Relaxed structures: amorphous SiO2/HfO2 with an oxide layer of 75% Tb and 25% Te

Each slab has the added oxide between SiO2 below and HfO2 above. Learned potentials melted, quenched and relaxed it. DFT then relaxed only its middle, for up to 12 steps.

A slab (Hf24O109Si24Tb6Te2), relaxed in r2SCAN:
165
Lattice="10.5 0 0 0 10.5 0 0 0 29" pbc="T T F"
O 8.393 4.509 5.044
O 8.244 7.063 5.034
O 7.973 9.884 5.119
O 0.347 5.81 5.256
O 7.394 2.097 5.387
O 5.726 4.216 5.519
O 3.001 4.612 5.548
Si 9.213 5.822 5.571
O 9.852 1.128 5.723
Si 7.237 3.66 5.823
Si 8.248 0.815 5.895
Si 8.273 8.459 5.876
O 0.649 3.451 5.966
Si 1.443 4.853 6.059
O 4.195 2.248 6.156
Si 4.308 3.884 6.243
O 9.821 8.393 6.312
Si 0.405 1.994 6.603
O 1.873 1.411 6.854
O 1.326 9.439 7.123
Si 3.43 1.327 7.243
O 9.158 5.789 7.198
O 7.431 8.527 7.291
O 3.8 10.243 7.348
O 7.784 0.582 7.449
O 7.485 3.846 7.436
O 1.698 5.361 7.59
Si 0.031 8.687 7.715
O 4.382 4.26 7.847
O 3.086 7.684 7.91
O 10.147 2.132 7.998
Si 2.68 9.255 7.97
Si 8.338 4.94 8.294
Si 7.905 9.722 8.33
Si 1.965 6.646 8.529
O 0.535 7.417 8.586
O 3.798 1.893 8.715
O 9.495 9.501 8.659
Si 4.348 3.333 9.169
O 7.541 5.998 9.195
O 9.225 4.136 9.353
Si 10.011 2.744 9.476
O 2.417 9.727 9.529
O 6.998 9.65 9.678
O 5.784 3.034 9.797
O 2.691 6.383 9.97
O 0.84 3.234 10.214
O 4.739 8.177 10.211
O 3.318 3.823 10.304
O 9.257 1.649 10.396
O 5.367 5.739 10.437
O 4.717 0.189 10.54
Si 6.978 5.863 10.704
Si 4.119 6.747 10.708
Si 5.717 9.412 10.686
Si 3.128 0.003 10.769
O 2.393 1.398 11.049
Si 2.171 2.991 11.07
O 7.262 4.335 11.346
Si 6.161 3.072 11.366
O 7.001 1.743 11.724
Si 8.569 1.452 11.842
O 7.639 6.858 11.761
O 6.051 9.18 12.244
O 2.957 9.704 12.217
O 3.956 6.647 12.309
O 5.026 3.358 12.418
O 1.976 3.519 12.588
O 8.884 0.128 12.659
O 9.228 2.584 12.926
Te 8.918 4.61 13.023
Tb 7.819 8.523 13.439
O 0.821 10.425 13.643
Si 2.4 10.425 13.613
O 3.012 1.428 13.742
Tb 4.973 5.086 13.707
Tb 4.476 8.213 13.788
Si 2.343 2.878 14.058
O 7.377 4.57 14.084
O 6.277 7.104 14.318
Hf 9.914 1.048 14.467
O 10.055 4.92 14.454
O 3.07 9.55 14.792
O 0.95 2.565 14.868
O 3.318 3.862 14.889
O 3.728 6.487 14.992
O 8.56 10.224 15.13
O 6.065 10.381 15.237
O 8.816 7.613 15.275
O 8.84 2.293 15.784
Tb 7.321 5.98 16.028
Te 4.428 0.46 16.09
Hf 10.412 3.953 16.211
O 0.204 0.125 16.459
Hf 9.508 8.962 16.542
Hf 7.505 0.934 16.563
Hf 3.392 5.38 16.572
O 5.367 4.958 16.828
O 1.423 4.943 17.083
O 9.057 5.002 17.13
O 5.666 1.515 17.211
O 4.611 9.536 17.384
O 2.821 1.145 17.646
O 0.097 7.71 17.662
O 8.004 9.739 17.656
O 3.392 7.086 17.832
O 6.961 7.309 17.766
O 0.14 2.769 17.902
Hf 1.008 0.797 18.276
O 3.426 4.019 18.309
O 8.117 1.63 18.518
Hf 5.261 7.765 18.603
O 7.325 4.472 18.741
Hf 5.349 4.146 18.944
Hf 1.684 7.668 18.865
Hf 8.9 3.44 19.025
Tb 8.79 6.652 19.042
Tb 4.246 0.507 19.175
Hf 1.621 4.078 19.178
O 2.139 9.553 19.255
O 10.125 10.162 19.307
O 10.251 4.978 19.567
O 5.346 6.028 19.649
Hf 8.062 10.343 19.649
O 5.458 2.275 19.693
O 5.786 9.325 19.809
O 1.324 2.137 19.921
O 2.076 5.967 19.943
O 0.026 7.559 20.317
O 8.395 8.719 20.63
O 7.765 6.297 20.861
O 9.158 3.242 21.037
O 4.164 3.97 21.256
Hf 0.089 9.501 21.33
O 4.182 0.591 21.415
O 6.795 0.589 21.365
O 9.502 0.693 21.393
O 6.692 4.036 21.374
O 4.232 7.44 21.38
O 1.41 4.063 21.598
Hf 0.741 6.059 21.581
Hf 5.672 2.317 21.751
Hf 5.778 5.851 21.781
O 1.482 0.404 21.923
Hf 0.34 2.261 21.858
O 1.504 8.008 22.128
Hf 5.579 9.53 22.094
Hf 8.353 7.272 22.453
O 6.377 7.799 22.583
Hf 8.264 3.964 22.776
O 9.657 5.696 22.789
Hf 8.132 0.65 22.929
Hf 2.958 4.066 22.901
O 9.092 9.171 22.892
Hf 3.198 7.413 23.038
Hf 3.057 0.787 23.062
O 4.305 2.387 23.291
O 7.026 2.403 23.259
O 7.227 5.638 23.279
O 4.383 5.678 23.3
O 1.928 5.822 23.342
O 9.501 2.32 23.411
O 1.827 2.396 23.463
O 3.759 9.368 23.486
O 6.516 10.207 23.669

A slab (Hf24O109Si24Tb6Te2), relaxed in r2SCAN:
165
Lattice="10.5 0 0 0 10.5 0 0 0 29" pbc="T T F"
O 4.413 2.258 5.019
O 3.94 5.146 5.069
O 2.058 3.404 5.207
O 4.41 7.723 5.323
O 5.436 10.142 5.41
O 2.868 0.084 5.479
O 1.858 6.798 5.478
O 9.622 7.086 5.527
Si 3.628 3.621 5.553
O 0.536 1.276 5.716
O 7.02 7.79 5.684
Si 4.308 0.776 5.767
Si 3.434 6.524 5.805
O 0.703 9.109 5.897
O 10.113 3.799 6.048
Si 5.616 8.594 5.974
Si 0.883 2.815 6.137
O 7.891 5.193 6.157
Si 0.564 7.515 6.155
Si 1.424 10.497 6.216
Si 8.194 6.815 6.278
Si 8.693 3.921 6.822
O 8.135 2.381 6.869
O 3.928 3.719 7.141
O 4.317 1.161 7.359
O 3.536 6.479 7.415
O 5.439 8.671 7.59
O 1.507 2.741 7.653
O 1.609 0.13 7.838
O 0.491 7.145 7.751
O 6.822 0.281 7.887
O 8.406 7.182 7.859
Si 4.563 2.6 8.096
Si 7.302 1.797 8.153
O 6.127 2.892 8.194
O 8.848 4.271 8.382
Si 1.221 1.483 8.64
Si 6.03 9.64 8.741
O 10.122 1.45 8.831
Si 9.74 7.282 8.797
Si 3.477 6.238 9.045
O 5.048 6.272 9.54
O 9.883 8.736 9.494
O 4.132 2.634 9.62
O 2.778 4.844 9.633
O 7.816 1.738 9.706
O 2.561 7.434 9.713
O 7.197 9.05 9.692
O 4.828 10.058 9.744
Si 8.775 4.69 9.927
O 9.62 6.1 9.946
O 1.729 2.171 10.059
Si 9.345 1.831 10.198
Si 2.898 3.365 10.343
O 7.231 4.872 10.419
O 1.421 9.958 10.543
O 9.491 3.402 10.712
Si 6.048 5.953 10.802
Si 2.154 8.489 10.881
Si 10.268 9.426 10.935
O 9.87 0.661 11.225
Si 7.303 8.731 11.276
O 6.924 7.178 11.377
Si 4.63 9.938 11.371
O 0.738 8.094 11.688
O 3.549 8.731 11.669
O 8.836 8.973 11.834
O 2.993 3.245 11.926
O 3.99 0.749 11.977
O 5.024 5.502 11.961
O 6.121 9.612 11.999
Tb 1.574 1.367 12.455
Tb 4.587 2.282 13.48
Si 4.753 5.855 13.561
O 0.811 10.24 13.665
O 0.671 3.151 13.823
Te 1.774 4.805 13.771
Tb 10.259 8.133 13.893
O 3.339 6.558 13.995
O 5.984 6.71 14.091
O 4.585 4.354 14.167
O 0.575 6.119 14.33
O 2.84 1.389 14.357
O 8.609 7.746 15.162
O 5.588 2.189 15.393
Hf 1.988 10.306 15.383
O 2.239 4.478 15.641
O 0.981 8.562 15.606
Hf 6.954 7.019 15.801
O 7.918 10.374 15.844
O 8.491 2.881 15.966
Tb 0.285 2.914 16.058
Tb 2.425 7.018 16.117
O 6.544 4.987 16.183
O 3.397 9.191 16.239
O 6.028 8.581 16.414
Hf 7.019 1.541 16.506
Tb 4.536 4.161 16.499
O 1.144 0.911 16.815
O 10.049 4.773 16.96
Te 9.236 9.768 17.096
Hf 8.064 4.391 17.319
O 4.279 6.246 17.367
O 7.97 6.444 17.697
Hf 4.804 9.258 17.714
O 5.268 0.694 17.776
O 8.925 1.049 17.825
O 1.25 6.559 17.96
O 6.912 2.842 18.11
O 1.075 3.034 18.373
O 4.275 3.53 18.577
O 8.338 9.075 18.567
Hf 0.344 4.878 18.751
O 3.353 8.32 18.947
O 0.821 9.529 18.854
Hf 1.166 1.045 18.97
O 5.928 8.18 19.096
O 9.018 3.924 19.188
Hf 4.578 6.599 19.334
Hf 4.765 1.903 19.41
Hf 7.821 7.33 19.446
Hf 1.465 7.773 19.526
Hf 8.301 2.064 19.57
O 3.001 0.954 19.801
O 9.996 6.436 19.929
O 6.427 5.91 20.005
O 6.557 1.132 20.06
O 9.991 1.087 20.071
O 2.766 6.068 20.06
O 1.189 2.175 21.64
O 4.69 2.173 21.638
O 8.191 2.173 21.638
O 1.189 7.426 21.648
O 4.689 7.424 21.642
O 8.194 7.423 21.645
O 1.192 4.9 21.84
O 4.69 4.899 21.839
O 8.193 4.898 21.838
O 1.192 10.148 21.837
O 4.692 10.147 21.835
O 8.195 10.146 21.838
Hf 2.942 0.762 22.123
Hf 6.444 0.761 22.122
Hf 9.943 0.762 22.125
Hf 2.941 6.014 22.131
Hf 6.442 6.012 22.129
Hf 9.942 6.014 22.132
Hf 1.191 3.426 23.226
Hf 4.691 3.424 23.224
Hf 8.192 3.424 23.224
Hf 1.192 8.679 23.23
Hf 4.692 8.677 23.227
Hf 8.194 8.676 23.229
O 2.944 2.131 23.594
O 6.441 2.132 23.592
O 9.939 2.13 23.597
O 2.947 7.383 23.602
O 6.439 7.384 23.597
O 9.94 7.381 23.606
O 6.443 9.824 23.649
O 2.94 4.572 23.654
O 6.441 4.572 23.652
O 9.942 4.571 23.654
O 2.941 9.825 23.65
O 9.944 9.823 23.653

A slab (Hf24O109Si24Tb6Te2), relaxed in r2SCAN:
165
Lattice="10.5 0 0 0 10.5 0 0 0 30" pbc="T T F"
O 0.461 9.756 5.451
O 0.655 1.933 5.556
O 9.621 7.134 5.646
O 3.019 0.403 5.884
O 9.746 4.379 5.95
Si 1.363 0.512 6.06
Si 9.87 8.713 6.145
O 8.379 9.39 6.135
Si 10.28 2.947 6.541
Si 9.252 5.818 6.594
O 5.738 10.232 6.564
Si 4.124 10.233 6.941
O 7.651 5.815 7
O 3.642 8.702 7.002
O 8.962 2.128 7.079
O 4.944 6.432 7.078
Si 7.14 9.61 7.192
O 2.16 6.698 7.541
O 0.056 8.493 7.597
O 1.25 0.537 7.677
Si 3.674 7.267 7.713
Si 6.43 6.566 7.792
O 0.745 3.134 7.857
O 6.796 8.162 7.855
O 10.139 5.967 7.95
Si 0.728 7.141 8.193
O 7.773 0.113 8.305
O 4.055 0.388 8.435
Si 8.644 1.46 8.531
Si 0.999 1.764 8.713
O 4.88 2.963 8.829
O 7.515 2.366 9.324
O 6.143 5.999 9.314
O 3.961 7.389 9.308
O 10.045 1.382 9.381
Si 3.953 1.697 9.358
O 2.346 1.95 9.626
O 0.934 7.112 9.806
Si 6.071 2.688 10.004
Si 5.258 7.046 10.218
O 4.976 1.47 10.629
O 5.977 8.466 10.59
Si 0.915 6.321 11.226
O 6.162 3.604 11.288
O 1.208 4.685 11.294
O 7.314 0.318 11.533
O 4.752 6.298 11.538
O 8.369 8.591 11.681
Si 6.891 9.248 11.684
O 9.979 6.552 11.941
O 2.194 6.914 12.082
O 8.863 2.415 12.473
Si 3.579 6.244 12.63
Si 8.975 7.537 12.74
Si 8.023 1.123 12.779
Si 1.663 4.142 12.794
O 3.268 4.63 12.909
O 1.622 2.531 13.05
Tb 5.031 2.957 12.982
O 3.659 0.922 13.07
O 6.024 9.166 13.096
O 7.57 6.845 13.219
O 1.006 10.47 13.454
Te 4.164 9.097 13.568
Si 2.181 1.102 13.694
O 6.68 1.529 13.699
O 8.853 0.146 13.784
O 0.774 4.829 13.9
O 4.05 7.105 13.916
O 9.879 8.307 13.875
O 5.889 4.747 14.037
Tb 9.521 3.522 14.206
Si 10.186 9.873 14.289
Si 6.992 5.841 14.381
O 8.402 5.231 14.888
O 2.482 1.036 15.298
O 4.419 9.397 15.345
Si 6.634 1.734 15.362
O 5.188 2.552 15.481
O 7.916 2.611 15.694
O 6.433 6.612 15.712
O 10.417 2.42 15.849
O 10.492 10.082 15.865
O 6.317 0.403 16.181
O 2.745 4.659 16.412
Te 1.325 6.119 16.434
Tb 5.031 4.893 16.635
O 8.134 8.603 16.675
Hf 4.349 0.982 16.772
Hf 1.077 1.202 16.783
O 10.356 4.917 16.754
Tb 8.585 6.44 16.826
Tb 5.964 8.512 17.123
Hf 9.064 3.004 17.433
O 2.804 2.077 17.535
O 10.491 7.516 17.524
O 7.563 4.46 17.681
O 4.671 6.71 17.781
O 8.664 1.077 17.869
O 4.215 9.833 17.929
Hf 9.321 9.52 17.963
O 5.301 1.776 18.312
O 1.851 5.971 18.256
O 0.692 0.035 18.404
O 0.511 2.69 18.373
Hf 2.271 3.944 18.532
O 7.462 6.776 18.71
O 4.252 4.247 18.802
O 7.441 9.713 19.033
O 8.7 3.025 19.469
Hf 7.589 4.737 19.728
Hf 4.159 6.402 19.727
Hf 7.595 1.274 19.774
Tb 0.725 7.111 19.83
O 2.831 8.019 19.816
O 9.479 8.484 19.773
Hf 4.04 9.568 19.88
Hf 0.822 1.371 19.982
O 5.488 8.185 20
Hf 4.576 2.448 20.057
O 2.447 2.75 20.13
Hf 7.568 7.992 20.207
O 6.388 3.078 20.312
O 9.262 5.65 20.436
O 2.45 0.234 20.489
O 5.633 0.503 20.493
O 9.423 0.628 20.491
O 2.444 5.456 20.465
O 5.915 5.638 20.523
O 0.649 1.655 22.105
O 4.146 1.656 22.102
O 7.648 1.657 22.103
O 0.652 6.908 22.099
O 4.149 6.907 22.101
O 7.652 6.908 22.1
O 0.646 4.38 22.299
O 4.149 4.38 22.298
O 7.647 4.38 22.297
O 0.648 9.628 22.299
O 4.148 9.629 22.296
O 7.651 9.631 22.297
Hf 2.398 0.243 22.587
Hf 5.899 0.244 22.585
Hf 9.4 0.245 22.588
Hf 2.398 5.493 22.583
Hf 5.899 5.495 22.584
Hf 9.396 5.494 22.585
Hf 0.647 2.907 23.689
Hf 4.148 2.907 23.687
Hf 7.646 2.907 23.687
Hf 0.649 8.155 23.686
Hf 4.148 8.158 23.685
Hf 7.649 8.158 23.685
O 2.398 1.612 24.06
O 5.898 1.611 24.057
O 9.4 1.613 24.06
O 2.398 4.053 24.11
O 5.898 4.053 24.112
O 9.395 4.053 24.113
O 2.398 6.862 24.054
O 5.901 6.863 24.055
O 9.399 6.862 24.056
O 2.399 9.303 24.113
O 5.898 9.303 24.109
O 9.398 9.304 24.114

A slab (Hf24O109Si24Tb6Te2), relaxed in r2SCAN:
165
Lattice="10.5 0 0 0 10.5 0 0 0 30" pbc="T T F"
O 3.448 8.718 5.425
O 0.634 7.739 5.58
O 6.03 9.548 5.555
O 8.596 8.468 5.913
O 4.009 0.845 6.021
Si 4.506 9.771 6.136
O 7.993 0.663 6.186
Si 2.166 7.961 6.151
O 9.42 3.087 6.305
Si 7.485 9.611 6.328
O 9.349 5.873 6.396
O 2.666 6.396 6.377
O 3.148 3.468 6.489
Si 9.773 7.464 6.469
O 10.472 0.589 6.571
Si 9.185 1.55 6.864
Si 3.411 1.947 7.084
Si 9.834 4.478 7.11
Si 2.521 4.906 7.085
O 0.948 4.583 7.259
O 1.863 9.152 7.265
Si 1.078 0.036 7.627
O 2.069 1.305 7.742
O 4.611 9.432 7.734
O 7.209 9.273 7.891
O 10.144 7.732 8.046
O 4.399 2.02 8.381
O 3.348 5.159 8.442
O 8.902 1.745 8.465
O 9.188 4.302 8.599
Si 5.838 8.989 8.688
O 0.243 10.16 8.966
O 5.655 7.423 9.077
O 5.733 4.071 9.226
Si 10.492 8.587 9.364
Si 9.338 2.929 9.463
Si 5.033 2.646 9.71
Si 4.324 4.819 9.652
O 0.317 2.686 10.075
O 1.211 7.779 10.065
O 5.586 9.719 10.118
O 9.286 8.79 10.431
O 3.831 3.478 10.501
Si 4.916 7.527 10.64
O 5.772 1.647 10.712
O 8.296 2.78 10.671
O 4.428 5.956 10.785
O 3.531 8.356 10.933
Si 5.387 0.228 11.405
Si 1.944 8.014 11.523
Si 0.885 2.865 11.613
O 1.592 4.239 11.805
O 6.104 7.673 11.765
Si 9.656 9.466 11.872
O 9.157 0.532 11.997
O 1.687 1.511 12.066
Si 8.721 2.128 12.092
O 0.757 9.138 12.145
O 3.981 0.34 12.166
O 6.451 10.157 12.487
O 10.059 2.866 12.601
O 2.248 6.918 12.611
Tb 3.329 4.896 12.775
Si 6.943 8.633 12.775
O 8.578 8.659 12.836
O 7.521 2.63 13.02
Si 2.926 1.217 13.09
O 3.532 2.646 13.521
O 5.618 4.759 13.462
Si 6.692 3.666 13.956
O 6.582 8.066 14.28
O 2.512 0.477 14.521
O 6.021 2.594 14.944
O 7.686 4.672 14.858
O 3.297 5.176 14.959
Te 0.404 1.806 15.21
O 10.367 5.18 15.267
Tb 5.241 5.926 15.53
O 9.206 2.738 15.673
Si 9.066 4.432 15.732
Tb 3.858 2.656 15.758
Te 7.783 8.41 15.812
O 7.578 10.22 15.86
O 1.569 3.009 16.002
Tb 1.704 5.787 16.336
Tb 2.157 9.422 16.48
O 0.304 0.535 16.604
Tb 7.042 1.727 16.614
O 3.718 7.581 16.577
O 4.918 0.953 16.748
O 0.724 7.788 16.721
O 5.115 4.192 16.797
O 6.442 7.58 16.794
O 8.737 4.727 17.287
O 3.044 5.37 18.203
Hf 4.744 7.874 18.282
O 3.466 9.626 18.284
O 8.688 2.178 18.373
O 3.468 2.449 18.441
O 0.539 5.779 18.491
O 8.896 9.384 18.546
O 6.089 2.39 18.596
Hf 10.296 7.778 18.58
O 5.998 9.523 18.57
O 0.972 9.554 18.559
O 0.687 2.44 18.677
O 5.642 6.029 18.729
Hf 4.721 0.755 18.753
Hf 9.915 4.035 18.807
Hf 4.675 4.169 18.778
Hf 10.067 0.652 18.869
O 8.621 6.957 19.343
O 3.339 7.601 19.837
Hf 2.115 5.811 19.958
Hf 7.368 9.476 20.028
Hf 2.173 2.45 20.073
Hf 7.435 2.375 20.09
O 8.486 4.189 20.137
Hf 7.151 5.922 20.085
Hf 2.286 9.42 20.083
O 8.61 0.65 20.348
O 3.323 0.684 20.304
O 3.305 4.173 20.395
O 0.808 7.696 20.403
O 0.803 0.647 20.531
O 6.084 0.652 20.499
O 6.015 4.11 20.499
O 0.761 4.192 20.514
O 6.272 7.755 20.566
O 1.974 2.43 22.18
O 7.224 2.42 22.181
O 1.976 5.918 22.175
O 7.226 5.922 22.178
O 1.976 9.421 22.18
O 7.227 9.416 22.181
O 4.699 2.419 22.374
O 9.947 2.424 22.372
O 4.701 5.919 22.371
O 9.95 5.922 22.368
O 4.7 9.418 22.372
O 9.952 9.425 22.374
Hf 0.565 0.675 22.664
Hf 5.815 0.669 22.665
Hf 0.567 4.173 22.662
Hf 5.816 4.171 22.664
Hf 0.567 7.67 22.659
Hf 5.819 7.669 22.664
Hf 3.23 2.421 23.763
Hf 8.481 2.421 23.765
Hf 3.231 5.918 23.76
Hf 8.484 5.92 23.762
Hf 3.232 9.418 23.762
Hf 8.482 9.419 23.763
O 1.938 0.676 24.134
O 7.187 0.67 24.134
O 1.939 4.176 24.137
O 7.19 4.173 24.134
O 1.94 7.67 24.131
O 7.191 7.671 24.138
O 4.378 0.667 24.187
O 9.628 0.672 24.19
O 4.381 4.169 24.188
O 9.631 4.171 24.187
O 4.38 7.668 24.188
O 9.632 7.67 24.184

A slab (Hf24O109Si24Tb6Te2), relaxed in r2SCAN:
165
Lattice="10.5 0 0 0 10.5 0 0 0 29" pbc="T T F"
O 6.463 9.793 5.024
O 0.962 0.732 5.077
O 8.982 10.395 5.085
O 3.79 0.089 5.306
O 9.45 2.54 5.326
O 8.366 7.775 5.262
O 7.145 3.904 5.405
O 9.337 5.275 5.635
Si 7.912 9.303 5.603
Si 9.97 1.032 5.685
O 4.889 5.607 5.708
O 4.597 8.189 5.752
Si 2.286 0.317 5.942
O 4.737 3.018 5.948
Si 5.062 9.721 5.862
Si 8.681 3.822 5.973
Si 5.747 4.28 6.14
Si 9.066 6.73 6.317
Si 4.341 6.861 6.613
O 0.046 7.358 6.647
O 1.889 9.407 6.653
O 2.49 1.681 6.815
O 2.732 6.909 6.958
Si 3.699 2.698 7.138
Si 1.471 7.931 7.211
O 7.829 9.237 7.237
O 9.979 0.842 7.301
O 5.452 10.163 7.401
O 8.748 3.639 7.593
O 8.011 6.479 7.576
O 3.157 4.156 7.678
O 6.177 4.528 7.69
O 5.326 6.929 7.923
O 0.675 4.201 8.317
Si 6.609 5.971 8.297
Si 6.807 9.943 8.291
O 4.516 2.015 8.357
O 7.735 0.666 8.837
Si 9.38 0.741 8.815
O 1.283 8.203 8.759
Si 9.736 3.658 8.875
Si 2.145 4.394 8.938
O 9.82 2.145 9.501
O 6.351 9.024 9.542
O 9.961 9.926 9.63
O 2.263 5.809 9.735
Si 4.067 2.499 9.856
O 2.568 3.159 9.91
O 6.961 5.879 9.862
O 9.243 4.646 10.03
Si 0.82 9.086 9.997
O 1.857 10.257 10.394
O 5.108 3.553 10.451
O 3.996 1.234 10.815
Si 8.04 5.255 10.956
Si 5.735 8.892 11.013
O 0.935 7.896 11.14
Si 1.818 6.464 11.171
O 4.161 9.256 11.167
Si 3.138 0.009 11.337
O 7.304 3.997 11.706
O 5.764 7.405 11.655
Si 5.745 3.675 11.95
O 3.186 6.925 11.982
O 6.647 9.862 11.959
O 1.094 5.402 12.078
O 8.606 6.234 12.079
Si 4.686 6.564 12.527
O 5.059 5.023 12.622
O 2.684 0.146 12.884
O 5.367 2.448 12.869
O 9.888 3.647 13.628
Tb 10.189 5.863 13.562
Te 0.176 2.014 13.682
Te 6.713 9.492 13.836
Tb 2.919 8.653 13.933
O 7.93 0.366 14.141
O 4.621 7.131 14.051
O 5.003 10.175 14.204
Tb 4.033 1.757 14.355
O 1.019 7.59 14.414
O 1.82 2.508 14.48
O 4.788 3.58 15.35
O 10.018 1.681 15.469
O 0.418 5.354 15.78
Tb 5.203 5.648 15.766
O 2.68 8.876 16.06
Hf 8.433 0.581 16.185
O 7.058 6.818 16.152
O 8.231 9.134 16.192
Hf 1.286 7.089 16.347
O 6.689 1.289 16.362
Tb 0.887 3.358 16.585
O 3.086 6.093 16.583
O 7.023 4.284 16.757
Si 7.079 8.241 16.912
O 5.657 9.027 16.891
Hf 5.69 2.851 16.996
O 3.833 1.789 17.066
O 10.214 7.14 17.726
Hf 3.777 8.983 17.731
O 1.018 1.185 17.88
Tb 8.396 5.578 17.887
O 4.759 4.455 18.134
O 9.948 3.917 18.188
O 8.667 0.46 18.267
O 2.116 3.884 18.382
O 2.11 7.736 18.388
O 7.564 7.796 18.419
Hf 3.191 5.782 18.643
O 4.678 7.417 18.679
Hf 2.868 1.741 18.807
O 6.393 2.382 19.043
O 3.355 10.316 19.081
Hf 10.417 0.755 19.47
O 6.9 5.578 19.619
Hf 0.347 7.437 19.578
Hf 7.3 0.775 19.711
Hf 0.532 4.114 19.833
Hf 5.6 4.076 19.944
O 1.596 5.826 19.915
Hf 6.259 7.517 19.913
O 6.361 9.534 20.002
O 9.601 5.853 20.137
O 10.128 9.31 20.103
O 8.981 1.995 20.236
O 1.138 2.208 20.192
O 4.082 2.548 20.219
O 4.31 5.649 20.333
O 2.483 0.552 21.824
O 7.736 0.558 21.81
O 2.484 4.042 21.831
O 7.736 4.054 21.81
O 2.486 7.54 21.824
O 7.739 7.552 21.808
O 5.007 0.554 22.008
O 10.261 0.554 22.02
O 5.009 4.052 22.014
O 10.262 4.052 22.023
O 5.01 7.55 22.004
O 10.264 7.554 22.015
Hf 3.889 2.302 22.31
Hf 9.146 2.304 22.302
Hf 3.892 5.8 22.309
Hf 9.147 5.804 22.298
Hf 3.893 9.3 22.301
Hf 9.148 9.304 22.299
Hf 1.229 0.55 23.411
Hf 6.477 0.554 23.393
Hf 1.227 4.049 23.415
Hf 6.481 4.054 23.395
Hf 1.229 7.549 23.409
Hf 6.48 7.553 23.39
O 0.077 2.301 23.839
O 2.52 2.294 23.788
O 5.328 2.304 23.829
O 7.768 2.308 23.767
O 0.076 5.804 23.835
O 2.519 5.798 23.783
O 5.329 5.807 23.829
O 7.768 5.808 23.762
O 0.078 9.302 23.837
O 2.52 9.295 23.772
O 5.329 9.304 23.823
O 7.768 9.305 23.76
